Relaxed structures: amorphous Si61La39 oxynitride with 20% N

A learned potential made each cell by melting and quenching, and DFT then relaxed it at 0 K.

A cell of the glass, with its volume free (La15N13O51Si24), relaxed in r2SCAN+rVV10:
103
Lattice="11.3231 0 0 0 11.3231 0 0 0 11.3231" pbc="T T T"
O 8.214 2.54 0.044
Si 6.535 10.954 0.074
O 8.464 5.556 0.167
La 6.508 4.273 0.431
Si 8.97 9.305 0.585
N 1.494 1.825 0.712
O 1.649 4.606 0.796
Si 2.906 5.696 0.908
N 7.342 9.781 0.945
O 10.778 6.411 0.97
O 5.571 7.651 0.988
O 3.272 10.476 1.004
O 6.077 0.792 1.159
La 10.124 1.516 1.194
O 9.978 10.334 1.346
Si 9.229 6.206 1.457
N 8.58 7.827 1.561
N 4.167 4.88 1.65
Si 6.878 8.328 1.687
O 2.444 6.867 1.926
Si 1.635 1.947 2.407
O 5.364 2.794 2.434
Si 5.672 1.242 2.647
O 6.624 5.331 2.62
Si 3.163 10.717 2.585
N 9.308 5.221 2.835
O 0.278 2.72 2.853
O 1.947 0.426 2.979
Si 4.161 3.817 2.954
La 0.447 5.27 2.97
O 8.975 1.602 3.083
O 2.854 2.826 3.052
O 4.486 0.284 3.194
La 4.598 6.829 3.244
O 6.466 8.498 3.261
O 3.375 9.386 3.468
Si 7.846 5.08 3.627
La 9.616 9.221 3.628
O 6.591 1.223 4.003
O 0.23 9.83 4.063
Si 8.044 1.992 4.274
O 10.801 7.075 4.447
O 7.785 3.615 4.486
N 4.393 4.413 4.516
O 2.303 6.128 4.739
O 7.558 6.192 4.808
O 8.258 10.554 4.893
La 1.72 8.7 5.031
La 5.724 9.907 4.999
Si 3.224 5.044 5.565
O 4.527 8.06 5.671
O 8.442 1.598 5.842
Si 10.713 6.492 5.938
O 11.229 4.941 6.051
La 3.845 1.887 6.187
Si 7.715 6.911 6.236
Si 8.184 11.314 6.313
O 7.32 8.431 6.36
N 2.421 3.814 6.483
O 3.474 10.676 6.537
O 9.259 6.531 6.677
O 3.924 5.923 6.846
O 0.288 7.539 6.792
O 6.624 11.155 6.795
La 7.861 3.735 7.139
Si 0.987 4.376 7.234
Si 4.185 7.532 7.171
O 0.97 10.252 7.16
O 6.845 5.944 7.255
O 5.429 3.335 7.445
O 9.095 10.733 7.514
N 2.682 8.248 7.69
Si 2.495 10.042 7.686
O 0.284 3.069 7.955
Si 1.257 7.313 8.139
O 4.444 1.24 8.301
N 1.276 5.638 8.353
N 5.212 7.705 8.518
N 7.311 2.064 8.704
Si 5.656 2.275 8.719
La 7.118 9.62 8.698
O 9.449 4.216 8.797
Si 6.467 6.582 8.777
La 3.719 4.737 8.983
La 10.917 10.468 8.981
Si 10.541 3.056 9.203
O 7.822 7.335 9.204
O 0.472 8.091 9.324
O 2.494 10.519 9.256
N 9.981 1.507 9.593
O 6.035 5.313 9.652
O 2.407 3.106 9.946
La 10.043 6.43 9.921
Si 8.316 1.656 9.982
O 5.134 2.798 10.187
N 5.38 10.431 10.328
O 9.399 9.091 10.359
O 7.85 0.148 10.504
La 3.515 0.908 10.555
O 11.207 3.642 10.61
O 3.269 6.252 10.751
La 3.866 8.625 10.755
Si 1.388 3.278 11.175

A cell of the glass, with its volume free (La15N13O51Si24), relaxed in r2SCAN+rVV10:
103
Lattice="11.1393 0 0 0 11.1393 0 0 0 11.1393" pbc="T T T"
O 8.615 6.638 0.098
O 11.081 2.472 0.236
O 2.065 9.604 0.157
O 10.432 9.239 0.336
O 7.261 4.264 0.356
Si 8.658 5.012 0.357
O 0.678 6.723 0.466
O 7.735 10.747 0.753
O 4.638 9.267 0.884
O 5.321 6.662 1.127
La 10.172 0.43 1.22
La 5.148 4.445 1.376
O 2.575 5.067 1.393
N 9.611 4.917 1.744
Si 1.729 6.405 1.657
Si 5.367 8.081 1.776
O 6.982 8.533 1.839
La 4.139 0.684 1.928
O 6.04 2.097 1.993
La 9.946 7.41 2.092
O 2.498 7.756 2.056
O 1.336 0.968 2.161
Si 7.301 10.125 2.204
O 8.711 2.32 2.293
La 1.125 3.462 2.45
O 3.465 2.788 2.829
O 0.703 6.138 2.916
Si 7.219 2.317 3.027
Si 9.099 3.933 2.959
O 6.003 10.678 2.958
O 8.674 10.205 3.095
O 4.648 8.139 3.282
N 2.956 10.225 3.303
Si 3.009 8.574 3.362
N 0.082 10.019 3.416
Si 1.461 11.013 3.44
N 7.493 3.926 3.61
O 10.016 1.102 4.091
N 10.32 3.795 4.134
N 4.961 4.697 4.12
Si 3.673 3.593 4.247
Si 9.874 10.577 4.249
O 9.18 7.043 4.28
O 7.042 1.424 4.442
O 2.246 4.338 4.464
O 1.688 0.886 4.753
O 2.524 7.857 4.76
O 6.807 8.443 4.795
Si 6.496 4.525 4.855
Si 10.085 2.42 5.035
La 0.554 6.08 5.212
Si 7.881 7.316 5.231
O 4.058 2.424 5.402
La 5.711 10.373 5.409
La 4.588 6.774 5.454
N 6.976 5.92 5.664
O 9.418 10.34 5.752
Si 7.277 1.98 6.001
O 8.839 2.37 6.129
O 0.059 2.212 6.16
N 6.378 3.393 6.24
Si 2.161 0.66 6.299
O 3.513 10.92 6.419
O 8.413 7.733 6.721
Si 4.76 3.049 6.775
O 4.04 4.558 6.793
O 11.13 7.778 6.833
O 6.908 0.791 7.015
O 5.046 8.649 7.004
N 1.078 4.642 7.117
O 1.038 10.914 7.122
O 2.178 2.042 7.281
O 2.751 6.597 7.28
Si 0.799 3.019 7.351
La 2.284 8.882 7.409
Si 2.672 5.01 7.638
Si 9.735 7.987 7.619
La 9.975 0.341 7.76
La 7.326 5.599 8.216
N 4.707 2.403 8.33
O 9.438 9.339 8.495
Si 5.372 8.761 8.621
O 9.518 6.743 8.687
N 0.027 2.596 8.762
O 6.421 7.546 9.009
O 6.308 10.057 9.118
N 2.78 4.364 9.201
O 0.817 8.387 9.34
N 3.856 8.827 9.343
Si 4.351 3.719 9.438
O 5.585 4.753 9.374
La 0.448 5.996 9.487
La 6.264 1.141 9.668
La 2.118 1.683 9.837
O 8.896 1.664 9.894
O 0.369 11.048 10.018
Si 10.11 2.761 10.056
O 9.551 4.344 10.173
La 8.07 8.713 10.335
Si 0.619 9.489 10.505
O 3.941 0.145 10.667
Si 3.619 9.641 10.757
O 4.283 2.842 10.858

A cell of the glass, with its volume free (La14N12O49Si23), relaxed in r2SCAN+rVV10:
98
Lattice="11.1586 0 0 0 11.1586 0 0 0 11.1586" pbc="T T T"
La 0.174 4.388 0.05
O 6.177 2.407 0.398
N 6.62 5.081 0.415
O 4.017 4.195 0.638
O 3.03 1.208 0.657
Si 10.976 0.932 0.762
O 7.248 0.1 0.901
N 9.374 5.464 0.887
O 8.511 8.905 1.099
N 9.872 2.188 1.239
N 3.093 7.635 1.438
O 5.819 9.09 1.414
Si 6.509 1.37 1.586
N 1.495 5.544 1.748
La 5.451 6.766 1.723
Si 7.257 9.751 1.696
N 0.856 0.394 1.945
Si 2.91 4.525 1.883
O 0.614 8.299 2.003
La 3.482 10.027 1.972
Si 2.087 1.525 2.109
N 1.957 3.179 2.281
Si 1.694 7.138 2.324
O 5.23 0.863 2.399
Si 9.139 5.393 2.502
O 7.504 2.062 2.679
Si 9.146 2.312 2.706
O 3.905 5.299 2.945
O 7.737 6.122 2.97
O 9.216 3.874 3.234
La 9.913 8.544 3.159
O 7.62 9.92 3.25
O 10.274 6.126 3.387
N 3.003 1.004 3.551
Si 4.606 1.536 3.794
O 5.096 3.07 3.928
O 4.203 9.148 3.872
La 0.582 4.415 4.009
O 9.513 1.495 4.09
O 1.581 7.064 4.07
O 5.991 7.02 4.55
Si 7.453 6.331 4.595
O 0.69 0.679 4.801
O 9.776 10.092 4.944
Si 10.305 0.423 5.122
Si 2.258 0.675 5.083
O 5.297 0.836 5.062
La 7.119 2.591 5.237
La 4.596 5.157 5.168
O 8.535 7.331 5.247
O 7.341 4.9 5.329
Si 3.841 9.087 5.432
O 2.262 5.08 5.5
La 7.219 9.402 5.497
Si 1.981 6.775 5.722
O 2.777 10.393 5.687
N 3.444 7.552 6.035
O 10.786 3.581 6.144
O 2.675 1.811 6.169
O 5.123 9.51 6.375
O 7.3 0.459 6.487
N 10.051 0.923 6.735
O 5.562 3.156 6.971
N 0.917 6.714 7.011
La 4.458 0.761 7.303
Si 10.205 2.589 7.262
Si 8.502 0.816 7.458
O 8.506 2.536 7.622
La 1.783 4.042 7.723
O 3.936 5.036 7.756
La 8.639 6.382 7.79
O 7.41 8.316 7.754
O 6.385 5.591 7.904
Si 5.371 4.338 8.097
La 5.056 7.673 8.132
O 3.7 10.008 8.361
O 10.892 2.885 8.672
Si 0.843 7.091 8.661
O 8.293 0.198 8.913
O 10.506 7.721 8.948
O 2.887 2.136 9.161
O 0.999 5.604 9.418
O 5.437 3.617 9.546
Si 2.631 9.711 9.498
N 2.033 8.078 9.554
O 8.713 4.434 9.751
O 1.72 10.994 9.838
La 9.057 9.186 9.999
O 8.042 6.94 10.086
La 8.62 2.132 10.252
Si 2.195 1.333 10.358
O 4.491 6.986 10.393
O 3.586 9.444 10.826
O 10.085 0.017 10.931
O 0.763 1.958 10.884
Si 8.12 5.51 10.88
Si 3.188 7.779 10.908
Si 5.513 3.926 11.149

A cell of the glass, with its volume free (La16N12O50Si22), relaxed in r2SCAN+rVV10:
100
Lattice="11.2216 0 0 0 11.2216 0 0 0 11.2216" pbc="T T T"
Si 2.288 1.423 0.012
O 1.572 9.005 0.029
Si 3.053 3.994 0.105
Si 8.207 7.359 0.082
N 3.156 11.204 0.106
N 9.243 6.087 0.309
Si 8.175 10.434 0.274
O 4.648 3.923 0.716
O 4.005 8.599 0.889
Si 2.801 9.703 0.884
Si 5.946 2.985 1.13
O 2.833 5.395 1.14
O 11.068 10.999 1.072
O 7.06 7.734 1.214
N 2.403 2.601 1.3
O 7.082 4.199 1.299
N 10.802 3.021 1.5
O 0.476 6.54 1.728
La 11.07 8.816 1.779
O 8.352 10.303 1.875
Si 1.782 5.824 2.312
La 5.17 5.965 2.269
Si 1.085 2.946 2.361
La 9.411 5.135 2.42
N 5.66 2.114 2.543
O 2.459 9.942 2.486
La 9.833 0.965 2.961
O 1.27 4.446 3.037
La 3.563 1.016 3.238
O 9.592 7.641 3.296
O 5.268 7.908 3.388
La 7.291 8.792 3.402
O 2.577 6.646 3.48
N 1.182 1.794 3.596
O 7.485 6.116 3.567
O 10.873 10.213 3.821
O 7.811 0.97 3.882
Si 6.724 2.137 3.879
O 7.595 3.566 3.985
O 5.301 4.979 4.328
La 3.48 8.716 4.389
O 5.25 10.431 4.526
Si 6.89 4.961 4.565
Si 10.045 7.312 4.805
O 10.25 2.653 4.888
O 10.385 5.759 5.016
Si 0.631 2.401 5.066
O 0.234 8.086 5.193
O 5.867 2.155 5.294
Si 0.217 9.786 5.274
N 3.373 1.279 5.663
O 1.378 3.692 5.702
O 8.876 7.927 5.801
O 7.545 10.066 5.78
N 1.742 10.174 5.799
La 1.77 5.885 5.921
O 7.537 5.123 6.045
Si 5.895 10.141 6
O 10.223 10.144 6.342
Si 2.143 0.438 6.444
O 0.772 1.405 6.395
Si 4.844 1.583 6.41
N 5.369 8.621 6.529
La 9.711 4.179 6.644
Si 8.799 9.422 6.622
O 5.583 0.173 7.023
O 2.735 7.863 7.115
O 3.515 4.968 7.329
La 7.22 6.784 7.646
Si 4.208 8.253 7.664
O 4.643 2.364 7.817
O 0.518 4.995 7.758
O 2.419 0.437 8.077
La 2.196 3.08 8.061
N 8.445 9.128 8.206
O 8.98 5.482 8.424
Si 4.446 5.281 8.626
O 4.739 6.957 8.586
O 5.978 4.797 8.683
O 4.076 9.394 8.853
La 1.665 9.581 8.866
O 10.91 8.099 8.99
Si 9.68 9.121 9.335
O 10.662 10.509 9.528
La 5.02 0.842 9.595
La 11.016 5.883 9.78
O 3.492 4.905 9.891
O 10.037 3.526 10.075
O 7.186 6.924 10.063
O 3.212 2.418 10.242
La 7.747 4.317 10.226
N 0.646 1.516 10.513
La 5.528 8.536 10.573
O 1.282 4.092 10.697
Si 10.679 0.312 10.831
O 6.329 2.253 10.927
N 8.987 8.934 10.925
O 6.678 10.537 10.875
O 9.043 0.557 10.981
Si 0.002 3.05 11.064

A cell of the glass, with its volume free (La15N13O51Si24), relaxed in r2SCAN+rVV10:
103
Lattice="11.2476 0 0 0 11.2476 0 0 0 11.2476" pbc="T T T"
O 10.845 3.725 0.091
Si 7.551 3.961 0.113
O 4.417 7 0.13
O 6.128 10.536 0.054
Si 4.685 11.242 0.216
La 8.556 10.926 0.281
Si 10.86 2.1 0.578
N 7.944 2.388 0.575
O 1.212 1.775 0.667
O 2.359 8.678 0.714
La 6.636 7.507 0.791
La 1.935 4.136 1.14
O 0.5 10.5 1.108
N 7.518 5.219 1.271
Si 3.356 7.459 1.292
O 10.943 8.019 1.294
O 4.478 3.587 1.468
Si 1.006 9.034 1.537
O 4.016 11.092 1.681
O 2.26 6.352 1.818
O 7.77 9.275 2.008
Si 8.484 2.093 2.114
N 10.203 1.89 2.154
O 4.287 7.982 2.519
O 7.867 0.604 2.583
O 2.594 2.456 2.784
Si 4.17 2.842 2.914
Si 7.759 4.919 2.889
La 1.381 0.491 3.007
O 1.276 8.997 3.125
Si 4.639 0.061 3.207
O 8.081 3.274 3.209
Si 7.505 10.357 3.163
La 0.038 6.737 3.363
N 5.157 1.648 3.474
O 9.172 5.602 3.491
O 0.745 4.633 3.598
O 5.936 10.32 3.589
O 4.107 4.162 3.902
N 6.615 5.568 3.939
N 3.359 10.914 4.233
O 8.605 10.059 4.301
La 10.21 3.456 4.526
Si 5.285 4.974 4.717
La 3.519 8.586 4.66
O 1.429 7.248 5.254
O 11.06 10.808 5.335
O 4.379 6.119 5.415
Si 9.62 9.932 5.537
La 8.154 6.553 5.558
La 2.321 5.053 5.676
La 4.383 1.337 5.844
O 2.35 2.77 5.796
O 5.686 3.735 5.814
N 10.113 8.301 5.76
O 10.585 5.369 5.927
O 8.346 3.995 6.033
O 11.098 2.184 6.419
Si 0.406 7.883 6.391
O 6.942 8.327 6.49
O 1.961 0.491 6.615
O 5.342 10.624 6.727
Si 0.708 10.717 6.741
Si 6.994 3.604 6.812
O 1.293 9.213 6.83
O 8.945 10.621 6.824
Si 1.391 2.045 6.863
O 4.334 8.182 7.167
Si 5.667 9.084 7.222
O 7.146 2.16 7.517
Si 10.506 5.5 7.552
N 0.328 6.844 7.738
O 3.219 4.596 7.823
O 6.713 4.859 7.873
O 8.933 6.233 7.942
O 0.016 11.179 8.119
O 4.296 2.14 8.164
La 9.522 1.649 8.267
O 1.741 2.402 8.418
La 8.555 8.953 8.422
N 10.72 4.191 8.541
Si 3.193 3.22 8.719
O 6.24 9.329 8.733
La 5.943 0.467 8.905
Si 7.742 5.565 8.959
La 4.338 6.447 8.964
O 8.221 11.19 9.331
Si 0.746 7.249 9.365
O 6.874 6.737 9.632
O 2.288 6.966 9.592
N 0.074 8.758 9.897
N 8.54 4.527 10.041
Si 10.274 4.686 10.09
La 1.335 11.032 10.169
N 3.35 3.662 10.341
O 3.671 10.895 10.258
N 10.844 6.294 10.411
O 10.363 1.172 10.565
O 6.058 3.943 10.597
O 8.816 8.381 10.915
Si 10.355 7.858 10.976
O 5.063 1.58 11.132
Si 4.734 3.178 11.139

A cell of the glass, with its volume free (La15N13O51Si24), relaxed in r2SCAN+rVV10:
103
Lattice="11.3277 0 0 0 11.3277 0 0 0 11.3277" pbc="T T T"
O 7.652 0.843 0.148
Si 3.721 4.795 0.073
O 2.558 6.005 0.113
Si 10.546 9.906 0.204
Si 9.268 1.233 0.394
N 5.226 5.338 0.611
O 9.133 9.16 0.662
Si 2.667 7.471 0.823
La 10.468 5.119 0.916
N 3.223 3.496 0.992
O 5.179 1.384 1.115
Si 1.763 2.639 1.07
N 7.117 7.438 1.156
Si 6.739 1.211 1.441
O 4.17 7.74 1.423
Si 5.528 6.776 1.484
N 0.206 10.092 1.532
O 2.224 1.216 1.776
O 7.272 2.755 1.763
O 9.445 0.734 1.925
O 0.632 3.398 1.96
O 1.587 7.715 1.992
O 8.243 5.065 2.13
La 3.653 10.761 2.102
Si 7.588 6.555 2.647
Si 0.836 9.053 2.686
O 6.866 0.225 2.759
La 4.966 3.782 2.762
Si 8.145 3.586 2.92
O 10.716 5.908 3.05
La 0.141 0.917 3.138
N 5.946 6.269 3.071
La 8.787 9.929 3.148
O 9.557 3.149 3.477
O 10.885 8.447 3.505
O 5.237 9.637 3.508
N 1.901 9.99 3.677
N 8.501 7.38 3.792
O 4.725 0.845 4.131
O 7.012 3.623 4.069
Si 10.179 7.066 4.101
Si 5.874 11.026 4.085
O 3.469 4.152 4.419
La 0.216 4.21 4.502
O 1.271 2.154 4.683
N 10.032 10.942 4.718
La 6.011 7.676 5.16
O 6.924 10.522 5.217
Si 2.111 9.64 5.323
O 4.198 6.584 5.509
N 10.759 6.693 5.619
O 1.914 8.074 5.565
Si 3.442 5.214 5.67
O 1.814 5.551 5.805
La 3.171 2.123 5.915
O 3.498 10.273 6.09
La 7.743 3.256 6.214
O 6.779 5.494 6.248
Si 10.754 10.79 6.17
Si 0.961 6.94 6.274
O 1.019 10.369 6.298
O 10.098 3.354 6.377
O 5.578 2.219 6.682
O 11 0.913 6.947
O 3.707 4.306 6.975
Si 11.078 2.498 7.299
O 1.239 3.094 7.313
O 8.286 7.301 7.389
O 10.133 9.935 7.467
La 7.74 10.068 7.499
Si 7.4 5.983 7.641
O 5.878 8.59 7.605
Si 3.708 10.738 7.653
O 7.631 1.064 7.758
Si 6.06 1.386 7.962
N 1.01 6.941 7.955
O 5.255 11.23 8
O 2.836 0.735 8.069
O 8.039 4.63 8.336
La 2.04 4.976 8.568
La 10.27 7.499 8.649
O 3.089 9.6 8.644
O 10.661 2.234 8.871
O 6.296 6.327 8.887
La 0.544 11.232 9.023
Si 6.135 7.988 9.098
O 5.824 2.206 9.353
N 7.495 8.674 9.82
O 3.982 4.227 9.896
O 4.797 8.17 10.028
O 0.076 4.543 10.077
La 6.746 4.222 10.233
Si 3.62 9.266 10.155
O 11.134 9.272 10.152
Si 11.098 2.937 10.297
La 3.772 1.705 10.439
N 1.231 2.155 10.783
O 10.132 0.083 10.856
O 9.222 6.765 10.886
O 3.912 10.654 10.92
O 2.418 8.566 10.991
Si 8.163 8.005 11.219
N 9.701 2.816 11.296
